Relaxed structures from a DFT study of an adlayer of CH3 on Al-terminated γ-TiAl(110)

They can include metastable forms and reference structures, such as a clean host or a free molecule. Learned potentials proposed many of the starting structures, and made any amorphous part.

A slab (Al48C12H36Ti36), relaxed in rev-vdW-DF2 with the first 48 atoms held:
132
Lattice="12.1905 0 0 -4.0635 11.2331 0 0 0 25" pbc="T T F"
Al 0 1.404 6
Al 4.064 1.404 6
Al 8.127 1.404 6
Al 0 4.212 6
Al 4.064 4.212 6
Al 8.127 4.212 6
Al 0 7.021 6
Al 4.064 7.021 6
Al 8.127 7.021 6
Al 0 9.829 6
Al 4.064 9.829 6
Al 8.127 9.829 6
Ti 2.032 0 7.404
Ti 6.095 0 7.404
Ti 10.159 0 7.404
Ti 2.032 2.808 7.404
Ti 6.095 2.808 7.404
Ti 10.159 2.808 7.404
Ti -2.032 5.617 7.404
Ti 2.032 5.617 7.404
Ti 6.095 5.617 7.404
Ti -2.032 8.425 7.404
Ti 2.032 8.425 7.404
Ti 6.095 8.425 7.404
Al 0 1.404 8.808
Al 4.064 1.404 8.808
Al 8.127 1.404 8.808
Al 0 4.212 8.808
Al 4.064 4.212 8.808
Al 8.127 4.212 8.808
Al 0 7.021 8.808
Al 4.064 7.021 8.808
Al 8.127 7.021 8.808
Al 0 9.829 8.808
Al 4.064 9.829 8.808
Al 8.127 9.829 8.808
Ti 2.032 0 10.212
Ti 6.095 0 10.212
Ti 10.159 0 10.212
Ti 2.032 2.808 10.212
Ti 6.095 2.808 10.212
Ti 10.159 2.808 10.212
Ti -2.032 5.617 10.212
Ti 2.032 5.617 10.212
Ti 6.095 5.617 10.212
Ti -2.032 8.425 10.212
Ti 2.032 8.425 10.212
Ti 6.095 8.425 10.212
Al 0.005 1.404 11.606
Al 4.076 1.435 11.596
Al 8.132 1.373 11.578
Al 0.001 4.213 11.591
Al 0.001 7.029 11.582
Al 4.079 7.046 11.583
Al 8.127 6.985 11.635
Al -0.002 9.84 11.609
Al 8.13 9.823 11.621
Al 8.111 4.149 11.664
Al 4.069 4.27 11.667
Al 4.043 9.823 11.722
Ti 2.024 0.033 12.932
Ti 10.166 5.503 12.938
Ti -2.046 8.415 12.933
Ti 10.233 2.719 13.03
Ti 2.005 2.929 12.952
Ti 6.187 8.414 13.047
Ti 6.162 11.191 13.014
Ti 6.02 2.806 13.14
Ti 6.146 5.614 13.059
Ti 1.935 5.714 13.118
Ti 5.94 0.017 13.184
Ti 1.867 8.457 13.187
Al 8.152 1.344 14.129
Al 4.078 7.074 14.133
Al 3.804 1.459 14.242
Al -0.275 7.011 14.246
Al -0.005 4.2 14.606
Al 8.238 4.152 14.572
Al 3.855 4.29 14.599
Al 3.988 9.831 14.573
Al 8.503 9.836 14.633
Al -0.477 9.854 14.686
Al 9.118 6.986 14.943
H 10.691 0.376 14.962
C 10.043 1.312 14.953
Al 1.08 1.449 15.005
H 10.724 2.24 14.953
H 6.595 6.077 14.998
C 5.95 7.031 14.992
H 6.631 7.942 15.01
C 5.43 1.431 15.446
C 1.387 7.159 15.4
H 1.973 8.104 15.498
H 6.031 0.51 15.6
H 6.061 2.326 15.599
H 2.026 6.294 15.649
H 9.686 1.328 16
H 5.585 7.023 16.037
H 0.66 7.218 16.244
H 4.72 1.444 16.305
C 8.142 3.726 16.557
C 4.097 4.377 16.601
C -0.171 4.492 16.598
C 4.117 9.815 16.593
C 7.907 9.871 16.567
C -0.205 9.843 16.677
H 7.754 2.716 16.773
H -0.707 5.427 16.824
H 7.264 9.017 16.817
H 7.354 10.784 16.826
H 5.161 4.42 16.883
C 8.961 6.872 16.921
H 5.125 10.078 16.947
C 1.07 1.538 16.986
H 9.151 3.788 16.995
H 3.603 5.266 17.03
H 3.873 8.823 17.013
H 0.858 9.778 16.958
H 3.405 10.529 17.041
H 3.655 3.501 17.104
H -0.73 3.681 17.089
H 7.499 4.435 17.101
H 0.82 4.548 17.077
H -0.727 8.993 17.147
H -0.611 10.757 17.139
H -3.402 9.826 17.225
H 1.624 2.436 17.301
H 9.444 5.954 17.281
H 7.93 6.877 17.302
H 1.582 0.653 17.391
H 0.074 1.585 17.449
H -2.709 7.732 17.368

A slab (Al48C12H36Ti36), relaxed in rev-vdW-DF2 with the first 48 atoms held:
132
Lattice="12.1905 0 0 -4.0635 11.2331 0 0 0 25" pbc="T T F"
Al 0 1.404 6
Al 4.064 1.404 6
Al 8.127 1.404 6
Al 0 4.212 6
Al 4.064 4.212 6
Al 8.127 4.212 6
Al 0 7.021 6
Al 4.064 7.021 6
Al 8.127 7.021 6
Al 0 9.829 6
Al 4.064 9.829 6
Al 8.127 9.829 6
Ti 2.032 0 7.404
Ti 6.095 0 7.404
Ti 10.159 0 7.404
Ti 2.032 2.808 7.404
Ti 6.095 2.808 7.404
Ti 10.159 2.808 7.404
Ti -2.032 5.617 7.404
Ti 2.032 5.617 7.404
Ti 6.095 5.617 7.404
Ti -2.032 8.425 7.404
Ti 2.032 8.425 7.404
Ti 6.095 8.425 7.404
Al 0 1.404 8.808
Al 4.064 1.404 8.808
Al 8.127 1.404 8.808
Al 0 4.212 8.808
Al 4.064 4.212 8.808
Al 8.127 4.212 8.808
Al 0 7.021 8.808
Al 4.064 7.021 8.808
Al 8.127 7.021 8.808
Al 0 9.829 8.808
Al 4.064 9.829 8.808
Al 8.127 9.829 8.808
Ti 2.032 0 10.212
Ti 6.095 0 10.212
Ti 10.159 0 10.212
Ti 2.032 2.808 10.212
Ti 6.095 2.808 10.212
Ti 10.159 2.808 10.212
Ti -2.032 5.617 10.212
Ti 2.032 5.617 10.212
Ti 6.095 5.617 10.212
Ti -2.032 8.425 10.212
Ti 2.032 8.425 10.212
Ti 6.095 8.425 10.212
Al -0.006 1.373 11.596
Al 0.025 4.217 11.596
Al 4.052 4.182 11.567
Al 4.057 6.99 11.596
Al 4.089 9.834 11.596
Al 8.116 9.799 11.567
Al 4.056 1.366 11.655
Al 8.137 1.465 11.65
Al 8.132 4.227 11.687
Al 8.12 6.983 11.655
Al 0.01 7.082 11.65
Al 0.005 9.844 11.686
Ti 10.152 0.006 12.933
Ti 2.025 5.623 12.932
Ti 6.192 0.043 13
Ti 1.981 2.703 12.963
Ti 6.028 2.822 13.02
Ti 10.265 2.854 12.997
Ti 6 5.56 13.038
Ti -1.935 5.659 13
Ti 6.044 8.32 12.963
Ti -2.098 8.439 13.019
Ti 2.137 8.471 12.997
Ti -2.127 11.177 13.038
Al 3.856 4.16 14.233
Al 7.921 9.777 14.232
Al 4.07 1.352 14.544
Al 8.134 6.968 14.543
Al -0.213 1.353 14.63
Al 8.377 1.485 14.559
Al 0.127 4.199 14.572
Al 3.853 6.971 14.628
Al 0.249 7.1 14.558
Al 4.19 9.817 14.572
H 6.518 3.28 14.949
C 5.828 4.183 14.935
H -1.607 8.896 14.948
C -2.298 9.798 14.934
H 6.479 5.133 14.954
H -1.647 10.749 14.954
Al 9.407 4.226 15.138
Al 1.278 9.838 15.137
H 5.476 4.179 15.986
H -2.65 9.794 15.985
C 7.789 1.515 16.49
C 3.881 1.715 16.529
C 0.639 4.103 16.519
C -0.337 7.125 16.49
C 7.942 7.335 16.527
C 4.7 9.727 16.518
C -0.134 0.92 16.594
C 3.931 6.542 16.593
H 7.135 0.656 16.68
H 3.361 2.669 16.716
H 1.237 3.196 16.68
H -0.986 6.263 16.68
H 7.417 8.287 16.711
H 5.297 8.82 16.683
H 7.242 2.423 16.773
H 1.27 4.969 16.765
H 3.501 5.548 16.81
H -0.889 8.03 16.775
H 5.33 10.593 16.764
H 7.567 11.157 16.809
H 0.893 0.943 16.992
H 3.289 0.933 17.031
H 4.865 1.758 17.02
H 4.958 6.562 16.99
H 7.354 6.551 17.03
H 8.926 7.384 17.017
C 9.145 4.327 17.096
C 1.019 9.937 17.095
H 8.662 1.427 17.154
H 11.462 1.65 17.167
H -0.207 4.083 17.221
H 0.538 7.041 17.153
H 3.339 7.276 17.164
H 3.853 9.708 17.22
H 8.088 4.36 17.398
H -0.038 9.966 17.4
H 9.632 5.222 17.506
H 1.504 10.834 17.505
H 9.598 3.441 17.568
H 1.475 9.052 17.565

A slab (Al48C12H36Ti36), relaxed in rev-vdW-DF2 with the first 48 atoms held:
132
Lattice="12.1905 0 0 -4.0635 11.2331 0 0 0 25" pbc="T T F"
Al 0 1.404 6
Al 4.064 1.404 6
Al 8.127 1.404 6
Al 0 4.212 6
Al 4.064 4.212 6
Al 8.127 4.212 6
Al 0 7.021 6
Al 4.064 7.021 6
Al 8.127 7.021 6
Al 0 9.829 6
Al 4.064 9.829 6
Al 8.127 9.829 6
Ti 2.032 0 7.404
Ti 6.095 0 7.404
Ti 10.159 0 7.404
Ti 2.032 2.808 7.404
Ti 6.095 2.808 7.404
Ti 10.159 2.808 7.404
Ti -2.032 5.617 7.404
Ti 2.032 5.617 7.404
Ti 6.095 5.617 7.404
Ti -2.032 8.425 7.404
Ti 2.032 8.425 7.404
Ti 6.095 8.425 7.404
Al 0 1.404 8.808
Al 4.064 1.404 8.808
Al 8.127 1.404 8.808
Al 0 4.212 8.808
Al 4.064 4.212 8.808
Al 8.127 4.212 8.808
Al 0 7.021 8.808
Al 4.064 7.021 8.808
Al 8.127 7.021 8.808
Al 0 9.829 8.808
Al 4.064 9.829 8.808
Al 8.127 9.829 8.808
Ti 2.032 0 10.212
Ti 6.095 0 10.212
Ti 10.159 0 10.212
Ti 2.032 2.808 10.212
Ti 6.095 2.808 10.212
Ti 10.159 2.808 10.212
Ti -2.032 5.617 10.212
Ti 2.032 5.617 10.212
Ti 6.095 5.617 10.212
Ti -2.032 8.425 10.212
Ti 2.032 8.425 10.212
Ti 6.095 8.425 10.212
Al 4.058 1.398 11.581
Al 4.089 4.228 11.599
Al 8.108 4.178 11.579
Al 8.122 7.015 11.581
Al -0.019 9.795 11.579
Al 8.152 9.845 11.599
Al 8.121 1.35 11.671
Al 0.012 1.478 11.652
Al 0.01 4.208 11.723
Al -0.006 6.966 11.671
Al 4.076 7.095 11.652
Al 4.073 9.825 11.723
Ti 2.05 0.023 12.92
Ti 6.113 5.639 12.921
Ti 6.054 2.731 12.998
Ti 2.192 2.847 13.031
Ti 10.081 2.8 13
Ti 2.142 5.614 13.037
Ti 10.038 5.603 13
Ti -2.073 8.348 12.998
Ti 1.954 8.417 13
Ti 6.256 8.464 13.031
Ti 1.911 11.22 13
Ti 6.205 11.23 13.037
Al 7.966 4.169 14.247
Al -0.161 9.786 14.246
Al 0.081 1.399 14.418
Al 4.145 7.015 14.418
Al 8.047 1.397 14.555
Al 4.276 4.222 14.63
Al -0.08 7.015 14.555
Al 8.34 9.839 14.63
Al 3.909 1.323 14.664
Al 7.972 6.939 14.663
H 1.427 3.327 14.835
H 1.43 5.154 14.846
H 5.491 8.944 14.835
H 5.494 10.77 14.846
C 2.116 4.234 14.862
C 6.18 9.851 14.862
Al 10.204 5.2 15.524
Al 2.076 10.816 15.524
H 2.394 4.237 15.933
H 6.458 9.853 15.933
C -0.126 2.006 16.309
C 3.943 7.62 16.311
H -0.549 3.018 16.368
H 3.526 8.634 16.374
C 4.939 4.386 16.527
C -3.189 10.007 16.528
C 8.413 1.386 16.556
C 0.29 7.008 16.555
C 3.71 1.399 16.675
H 9.276 2.05 16.712
H 5.694 3.599 16.681
H 5.446 5.352 16.658
C 7.778 7.017 16.675
H 1.153 7.673 16.708
H -2.432 9.221 16.683
H -2.686 10.974 16.659
H 11.385 1.329 16.849
H 0.84 2.014 16.837
H 4.91 7.62 16.838
H 2.902 2.109 16.915
H 3.26 6.946 16.85
H 6.971 7.727 16.917
H 8.671 0.409 16.995
H 0.55 6.033 16.996
H 3.418 0.423 17.091
H 7.567 1.801 17.127
H 7.487 6.041 17.092
H -0.556 7.424 17.127
H 4.603 1.745 17.213
H 8.672 7.363 17.21
H 4.172 4.291 17.312
H 8.233 9.909 17.312
C 10.159 4.863 17.469
C 2.025 10.478 17.469
H 9.328 4.183 17.719
H 1.189 9.805 17.717
H -1.103 4.41 17.844
H 2.949 10.018 17.846
H 5.935 0.186 18.015
H 9.999 5.803 18.015

A slab (Al48C12H36Ti36), relaxed in rev-vdW-DF2 with the first 48 atoms held:
132
Lattice="12.1905 0 0 -4.0635 11.2331 0 0 0 25" pbc="T T F"
Al 0 1.404 6
Al 4.064 1.404 6
Al 8.127 1.404 6
Al 0 4.212 6
Al 4.064 4.212 6
Al 8.127 4.212 6
Al 0 7.021 6
Al 4.064 7.021 6
Al 8.127 7.021 6
Al 0 9.829 6
Al 4.064 9.829 6
Al 8.127 9.829 6
Ti 2.032 0 7.404
Ti 6.095 0 7.404
Ti 10.159 0 7.404
Ti 2.032 2.808 7.404
Ti 6.095 2.808 7.404
Ti 10.159 2.808 7.404
Ti -2.032 5.617 7.404
Ti 2.032 5.617 7.404
Ti 6.095 5.617 7.404
Ti -2.032 8.425 7.404
Ti 2.032 8.425 7.404
Ti 6.095 8.425 7.404
Al 0 1.404 8.808
Al 4.064 1.404 8.808
Al 8.127 1.404 8.808
Al 0 4.212 8.808
Al 4.064 4.212 8.808
Al 8.127 4.212 8.808
Al 0 7.021 8.808
Al 4.064 7.021 8.808
Al 8.127 7.021 8.808
Al 0 9.829 8.808
Al 4.064 9.829 8.808
Al 8.127 9.829 8.808
Ti 2.032 0 10.212
Ti 6.095 0 10.212
Ti 10.159 0 10.212
Ti 2.032 2.808 10.212
Ti 6.095 2.808 10.212
Ti 10.159 2.808 10.212
Ti -2.032 5.617 10.212
Ti 2.032 5.617 10.212
Ti 6.095 5.617 10.212
Ti -2.032 8.425 10.212
Ti 2.032 8.425 10.212
Ti 6.095 8.425 10.212
Al 8.123 1.399 11.587
Al -0.013 4.173 11.587
Al 4.079 4.213 11.57
Al 8.146 4.251 11.628
Al -0.003 7.016 11.587
Al 4.05 9.789 11.587
Al 8.143 9.83 11.57
Al 0.019 9.867 11.628
Al -0.017 1.35 11.673
Al 4.067 1.468 11.674
Al 4.046 6.967 11.673
Al 8.13 7.085 11.674
Ti 2.096 0.039 13.047
Ti 6.113 0.081 12.954
Ti 10.098 2.717 12.956
Ti 6.211 2.892 13.049
Ti -2.013 5.698 12.954
Ti 6.16 5.656 13.047
Ti 1.97 8.333 12.956
Ti -1.916 8.508 13.049
Ti 1.891 5.514 13.1
Ti 5.955 11.13 13.1
Ti 1.917 2.775 13.155
Ti 5.979 8.391 13.155
Al 4.078 4.228 14.118
Al 8.142 9.844 14.118
Al -0.286 4.167 14.242
Al 3.777 9.784 14.242
Al -0.313 1.328 14.603
Al 4.226 1.437 14.57
Al 8.114 1.4 14.63
Al 3.752 6.944 14.605
Al -0.013 7.017 14.631
Al 8.289 7.054 14.57
Al 9.058 4.219 14.924
Al 0.931 9.835 14.924
H 6.633 3.378 14.973
C 5.939 4.3 14.968
H 6.573 5.265 14.977
H -1.494 8.996 14.972
C -2.188 9.918 14.968
H -1.555 10.883 14.977
H 1.991 3.073 15.443
C 1.378 4.003 15.39
H 6.055 8.69 15.441
C 5.442 9.62 15.389
H 1.997 4.878 15.651
H 6.061 10.495 15.651
H 5.604 4.288 16.022
H -2.523 9.905 16.021
H 0.677 3.892 16.249
H 4.74 9.509 16.248
C 7.974 1.1 16.619
C -0.075 1.246 16.605
C 4.072 1.828 16.557
C -0.153 6.716 16.621
C 3.989 6.864 16.607
C 8.136 7.445 16.557
H 7.459 0.152 16.846
H 3.691 2.838 16.784
H -0.668 5.769 16.848
H 7.753 8.454 16.784
H 0.981 1.316 16.911
C 8.899 4.236 16.903
H 5.045 6.927 16.913
C 0.771 9.854 16.903
H 11.717 0.301 17.014
H 5.068 1.742 17.021
H 3.584 5.922 17.018
H 9.132 7.359 17.021
H 3.405 1.115 17.065
H 8.969 1.062 17.093
H 7.401 1.897 17.116
H -0.627 2.059 17.108
H 0.843 6.679 17.093
H 7.47 6.73 17.065
H -0.724 7.515 17.118
H 3.443 7.681 17.108
H 9.412 3.349 17.305
H 7.869 4.228 17.29
H 9.397 5.131 17.302
H 1.283 8.966 17.306
H -0.259 9.846 17.289
H 1.27 10.748 17.302

A slab (Al48C14H42Ti36), relaxed in rev-vdW-DF2 with the first 48 atoms held:
140
Lattice="12.1905 0 0 -4.0635 11.2331 0 0 0 25" pbc="T T F"
Al 0 1.404 6
Al 4.064 1.404 6
Al 8.127 1.404 6
Al 0 4.212 6
Al 4.064 4.212 6
Al 8.127 4.212 6
Al 0 7.021 6
Al 4.064 7.021 6
Al 8.127 7.021 6
Al 0 9.829 6
Al 4.064 9.829 6
Al 8.127 9.829 6
Ti 2.032 0 7.404
Ti 6.095 0 7.404
Ti 10.159 0 7.404
Ti 2.032 2.808 7.404
Ti 6.095 2.808 7.404
Ti 10.159 2.808 7.404
Ti -2.032 5.617 7.404
Ti 2.032 5.617 7.404
Ti 6.095 5.617 7.404
Ti -2.032 8.425 7.404
Ti 2.032 8.425 7.404
Ti 6.095 8.425 7.404
Al 0 1.404 8.808
Al 4.064 1.404 8.808
Al 8.127 1.404 8.808
Al 0 4.212 8.808
Al 4.064 4.212 8.808
Al 8.127 4.212 8.808
Al 0 7.021 8.808
Al 4.064 7.021 8.808
Al 8.127 7.021 8.808
Al 0 9.829 8.808
Al 4.064 9.829 8.808
Al 8.127 9.829 8.808
Ti 2.032 0 10.212
Ti 6.095 0 10.212
Ti 10.159 0 10.212
Ti 2.032 2.808 10.212
Ti 6.095 2.808 10.212
Ti 10.159 2.808 10.212
Ti -2.032 5.617 10.212
Ti 2.032 5.617 10.212
Ti 6.095 5.617 10.212
Ti -2.032 8.425 10.212
Ti 2.032 8.425 10.212
Ti 6.095 8.425 10.212
Al 0.013 1.399 11.618
Al 4.051 1.438 11.551
Al -0.02 4.204 11.615
Al 8.144 4.205 11.649
Al -0.023 7.006 11.625
Al 8.133 7.015 11.56
Al -0.015 9.827 11.593
Al 8.148 9.801 11.633
Al 8.161 1.403 11.675
Al 4.038 4.229 11.67
Al 4.049 7.005 11.691
Al 4.085 9.85 11.68
Ti 6.043 0.005 12.885
Ti 1.964 2.831 13.035
Ti 6.098 2.83 12.967
Ti 1.929 5.587 13.035
Ti 6.077 5.619 13.04
Ti 1.981 8.445 12.975
Ti 6.097 8.437 13.02
Ti -1.987 11.218 12.963
Ti 6.209 11.229 13.04
Ti 10.215 2.777 13.068
Ti -2.007 5.597 13.062
Ti -1.966 8.413 13.051
Al 8.116 7.014 14.118
Al 4.085 1.423 14.171
Al 8.179 9.8 14.529
Al 3.788 9.913 14.538
Al 0.198 1.342 14.64
Al 8.073 4.164 14.569
Al 0.062 9.941 14.602
Al -0.168 4.188 14.695
C 1.975 4.195 14.826
H 2.757 5.039 14.753
Al 0.519 7.142 14.801
Al 3.359 7.231 14.835
H 9.557 0.416 14.857
C 10.24 1.328 14.868
H 9.554 2.266 14.872
H 2.586 3.206 14.852
H 5.583 6.162 14.911
C 6.273 7.1 14.925
H -1.625 6.103 14.997
C -2.266 7.057 14.968
H -1.631 8.024 14.979
H 5.681 8.078 14.954
Al 6.853 1.394 15.059
Al 5.162 3.83 15.13
H 10.525 1.327 15.938
H 1.745 4.259 15.904
H 6.596 7.048 15.981
H 9.59 7.084 16.022
C 0.906 1.3 16.531
C 8.164 9.446 16.523
C 4.445 9.898 16.469
H 1.591 0.447 16.627
C -0.684 4.081 16.649
C 8.111 4.577 16.558
C 0.038 10.313 16.592
H 1.492 2.207 16.739
H 5.086 9.035 16.69
H 5.026 10.794 16.721
H 3.882 0.141 16.797
H 10.865 3.204 16.826
H 8.696 5.479 16.794
C 3.617 6.823 16.768
C 0.379 7.106 16.797
H 7.809 8.443 16.811
H -3.015 9.567 16.94
C 7.139 1.433 17.026
C 4.52 3.691 17.013
H 7.108 4.732 16.985
H -1.269 4.96 16.953
H 1.022 10.089 17.036
H 7.507 10.165 17.037
H 8.574 3.755 17.122
H 3.463 3.961 17.128
H 3.008 5.964 17.075
H 4.65 6.63 17.088
H -0.718 9.719 17.13
H 0.759 6.165 17.215
H -0.636 7.257 17.191
H 1.005 7.918 17.189
H 3.586 9.858 17.155
H 0.14 1.21 17.317
H 8.203 1.363 17.296
H 4.62 2.642 17.331
H 0.167 3.998 17.343
H 3.255 7.69 17.337
H 6.62 0.588 17.503
H 6.754 2.361 17.464
H 5.09 4.31 17.721

A slab (Al48C14H42Ti36), relaxed in rev-vdW-DF2 with the first 48 atoms held:
140
Lattice="12.1905 0 0 -4.0635 11.2331 0 0 0 25" pbc="T T F"
Al 0 1.404 6
Al 4.064 1.404 6
Al 8.127 1.404 6
Al 0 4.212 6
Al 4.064 4.212 6
Al 8.127 4.212 6
Al 0 7.021 6
Al 4.064 7.021 6
Al 8.127 7.021 6
Al 0 9.829 6
Al 4.064 9.829 6
Al 8.127 9.829 6
Ti 2.032 0 7.404
Ti 6.095 0 7.404
Ti 10.159 0 7.404
Ti 2.032 2.808 7.404
Ti 6.095 2.808 7.404
Ti 10.159 2.808 7.404
Ti -2.032 5.617 7.404
Ti 2.032 5.617 7.404
Ti 6.095 5.617 7.404
Ti -2.032 8.425 7.404
Ti 2.032 8.425 7.404
Ti 6.095 8.425 7.404
Al 0 1.404 8.808
Al 4.064 1.404 8.808
Al 8.127 1.404 8.808
Al 0 4.212 8.808
Al 4.064 4.212 8.808
Al 8.127 4.212 8.808
Al 0 7.021 8.808
Al 4.064 7.021 8.808
Al 8.127 7.021 8.808
Al 0 9.829 8.808
Al 4.064 9.829 8.808
Al 8.127 9.829 8.808
Ti 2.032 0 10.212
Ti 6.095 0 10.212
Ti 10.159 0 10.212
Ti 2.032 2.808 10.212
Ti 6.095 2.808 10.212
Ti 10.159 2.808 10.212
Ti -2.032 5.617 10.212
Ti 2.032 5.617 10.212
Ti 6.095 5.617 10.212
Ti -2.032 8.425 10.212
Ti 2.032 8.425 10.212
Ti 6.095 8.425 10.212
Al -0.013 1.416 11.639
Al 8.152 1.445 11.579
Al 0.018 4.212 11.601
Al 4.036 4.238 11.622
Al 4.05 7.033 11.639
Al 0.025 7.061 11.578
Al 4.082 9.829 11.601
Al 8.1 9.854 11.622
Al 4.056 1.353 11.653
Al 8.136 4.207 11.687
Al 8.12 6.97 11.654
Al 0.009 9.823 11.686
Ti 6.019 2.799 12.943
Ti -2.108 8.416 12.943
Ti 10.103 0.051 12.993
Ti 2.014 2.844 12.981
Ti -1.894 5.598 12.986
Ti 6.034 5.607 13.004
Ti 1.976 5.668 12.992
Ti 6.078 8.46 12.981
Ti -2.093 11.224 13.004
Ti 2.17 11.215 12.986
Ti 10.229 2.847 13.063
Ti 2.102 8.464 13.063
Al 8.001 1.533 14.236
Al -0.126 7.149 14.236
Al 3.956 1.357 14.508
Al 4.03 4.21 14.541
Al 8.021 6.975 14.508
Al 8.093 9.827 14.541
H 9.232 3.645 14.64
H 1.106 9.261 14.641
Al 0.228 4.229 14.698
Al 4.292 9.846 14.699
C 10.143 4.31 14.798
C 2.017 9.926 14.798
H 10.83 2.105 14.919
H 9.715 5.358 14.867
H 2.703 7.721 14.919
H 1.588 10.974 14.866
H 10.462 0.349 15.006
C 9.972 1.367 14.951
H 2.337 5.965 15.005
C 1.846 6.983 14.95
Al 1.146 1.397 15.099
Al 6.856 4.187 15.099
Al 5.21 7.012 15.099
Al -1.271 9.804 15.098
H 10.363 4.132 15.86
H 2.236 9.749 15.86
H 9.613 1.487 15.992
H 1.487 7.102 15.991
C 4.468 1.201 16.469
C 3.734 4.268 16.546
C 8.531 6.819 16.47
C 7.798 9.886 16.546
H 4.939 0.246 16.735
H 5.187 1.997 16.698
C 0.222 4.793 16.653
H 9.002 5.865 16.735
H 9.247 7.616 16.7
C 4.287 10.408 16.654
H 7.777 0.112 16.791
H 3.04 3.463 16.815
H -0.352 5.73 16.788
H 7.104 9.082 16.817
H 3.291 5.217 16.872
H 7.356 10.835 16.872
C 7.371 3.799 16.985
C -0.756 9.414 16.985
H 3.603 1.334 17.135
C 0.868 1.557 17.062
H 8.46 3.686 17.108
H 4.652 4.122 17.134
H 1.226 4.951 17.067
H 7.665 6.949 17.135
C 4.931 7.172 17.062
H 0.333 9.301 17.109
H -3.474 9.741 17.134
H 5.291 10.565 17.067
H -0.19 1.679 17.343
H 6.906 2.858 17.32
H -0.268 4.039 17.29
H 3.873 7.294 17.342
H -1.221 8.473 17.318
H 3.797 9.653 17.29
H 1.409 2.433 17.448
H 5.473 8.047 17.449
H 1.245 0.664 17.58
H 5.307 6.278 17.58
H 7.053 4.598 17.672
H -1.074 10.213 17.673

A slab (Al48C14H42Ti36), relaxed in rev-vdW-DF2 with the first 48 atoms held:
140
Lattice="12.1905 0 0 -4.0635 11.2331 0 0 0 25" pbc="T T F"
Al 0 1.404 6
Al 4.064 1.404 6
Al 8.127 1.404 6
Al 0 4.212 6
Al 4.064 4.212 6
Al 8.127 4.212 6
Al 0 7.021 6
Al 4.064 7.021 6
Al 8.127 7.021 6
Al 0 9.829 6
Al 4.064 9.829 6
Al 8.127 9.829 6
Ti 2.032 0 7.404
Ti 6.095 0 7.404
Ti 10.159 0 7.404
Ti 2.032 2.808 7.404
Ti 6.095 2.808 7.404
Ti 10.159 2.808 7.404
Ti -2.032 5.617 7.404
Ti 2.032 5.617 7.404
Ti 6.095 5.617 7.404
Ti -2.032 8.425 7.404
Ti 2.032 8.425 7.404
Ti 6.095 8.425 7.404
Al 0 1.404 8.808
Al 4.064 1.404 8.808
Al 8.127 1.404 8.808
Al 0 4.212 8.808
Al 4.064 4.212 8.808
Al 8.127 4.212 8.808
Al 0 7.021 8.808
Al 4.064 7.021 8.808
Al 8.127 7.021 8.808
Al 0 9.829 8.808
Al 4.064 9.829 8.808
Al 8.127 9.829 8.808
Ti 2.032 0 10.212
Ti 6.095 0 10.212
Ti 10.159 0 10.212
Ti 2.032 2.808 10.212
Ti 6.095 2.808 10.212
Ti 10.159 2.808 10.212
Ti -2.032 5.617 10.212
Ti 2.032 5.617 10.212
Ti 6.095 5.617 10.212
Ti -2.032 8.425 10.212
Ti 2.032 8.425 10.212
Ti 6.095 8.425 10.212
Al 8.135 1.401 11.622
Al 4.066 4.21 11.571
Al 8.121 4.189 11.615
Al -0.006 7.009 11.567
Al 4.061 7.028 11.646
Al 8.137 7.043 11.648
Al 0.008 9.848 11.621
Al 4.059 9.814 11.635
Al -0.001 1.395 11.666
Al 4.087 1.397 11.652
Al -0.019 4.234 11.678
Al 8.136 9.841 11.673
Ti 6.103 5.569 12.923
Ti 10.121 0.002 12.978
Ti 6.115 2.741 13.05
Ti 2.039 2.834 12.966
Ti 2.031 5.678 12.972
Ti -1.981 8.445 13.006
Ti 1.979 8.445 12.992
Ti 6.075 8.421 13.037
Ti -1.955 11.226 13.007
Ti 10.12 2.84 13.063
Ti 10.086 5.593 13.05
Ti 2.07 11.224 13.052
Al 4.079 4.227 14.209
Al -0.095 7.008 14.2
Al 0.012 1.45 14.52
Al 4.034 9.77 14.545
Al 8.01 7.054 14.554
Al 8.355 1.353 14.686
Al 7.872 4.232 14.665
H -2.792 8.891 14.722
Al 0.021 9.776 14.669
H -2.885 10.7 14.67
C -2.135 9.84 14.778
H 5.492 0.43 14.864
C 6.196 1.346 14.857
H 5.527 2.288 14.889
H 10.684 3.283 14.884
Al 0.884 4.114 14.913
C 10.007 4.229 14.867
H -1.506 5.17 14.868
H 2.591 6.193 14.862
C 1.854 7.071 14.864
H 2.469 8.052 14.857
Al 3.055 1.681 15.05
Al 5.073 6.939 15.016
Al 6.713 9.586 15.252
H 6.483 1.328 15.923
H 9.758 4.236 15.944
H 1.553 7.072 15.928
H -1.963 9.863 15.867
C 0.227 1.26 16.532
C 8.704 7.006 16.47
C 8.848 1.499 16.64
C 7.249 4.197 16.587
H 9.34 6.125 16.631
C 3.693 9.781 16.554
H 6.503 3.399 16.733
H 9.33 7.888 16.672
C 0.249 9.469 16.651
H 0.657 0.295 16.831
H 9.479 2.378 16.833
C 0.471 4.652 16.792
H 6.747 5.145 16.809
H 2.986 10.585 16.807
H 9.442 0.617 16.904
H 0.884 2.038 16.943
H -0.013 5.64 16.875
C 4.533 6.528 16.899
H 3.228 8.833 16.853
H 1.251 9.125 16.931
H 11.449 1.361 17.039
C 3.542 1.729 16.981
H -0.471 8.696 16.98
H 4.633 5.451 17.104
H 3.498 6.816 17.131
H 4.609 1.553 17.179
H 7.911 6.98 17.231
C 7.072 9.64 17.203
H 4.575 9.911 17.192
H 0.046 10.372 17.247
H 8 1.544 17.34
H -0.172 3.929 17.314
H 8.04 4.061 17.339
H 3.293 2.727 17.383
H 1.421 4.71 17.355
H 8.141 9.56 17.444
H 2.967 0.993 17.563
H 5.18 7.059 17.616
H 6.574 8.768 17.655
H 6.687 10.542 17.693
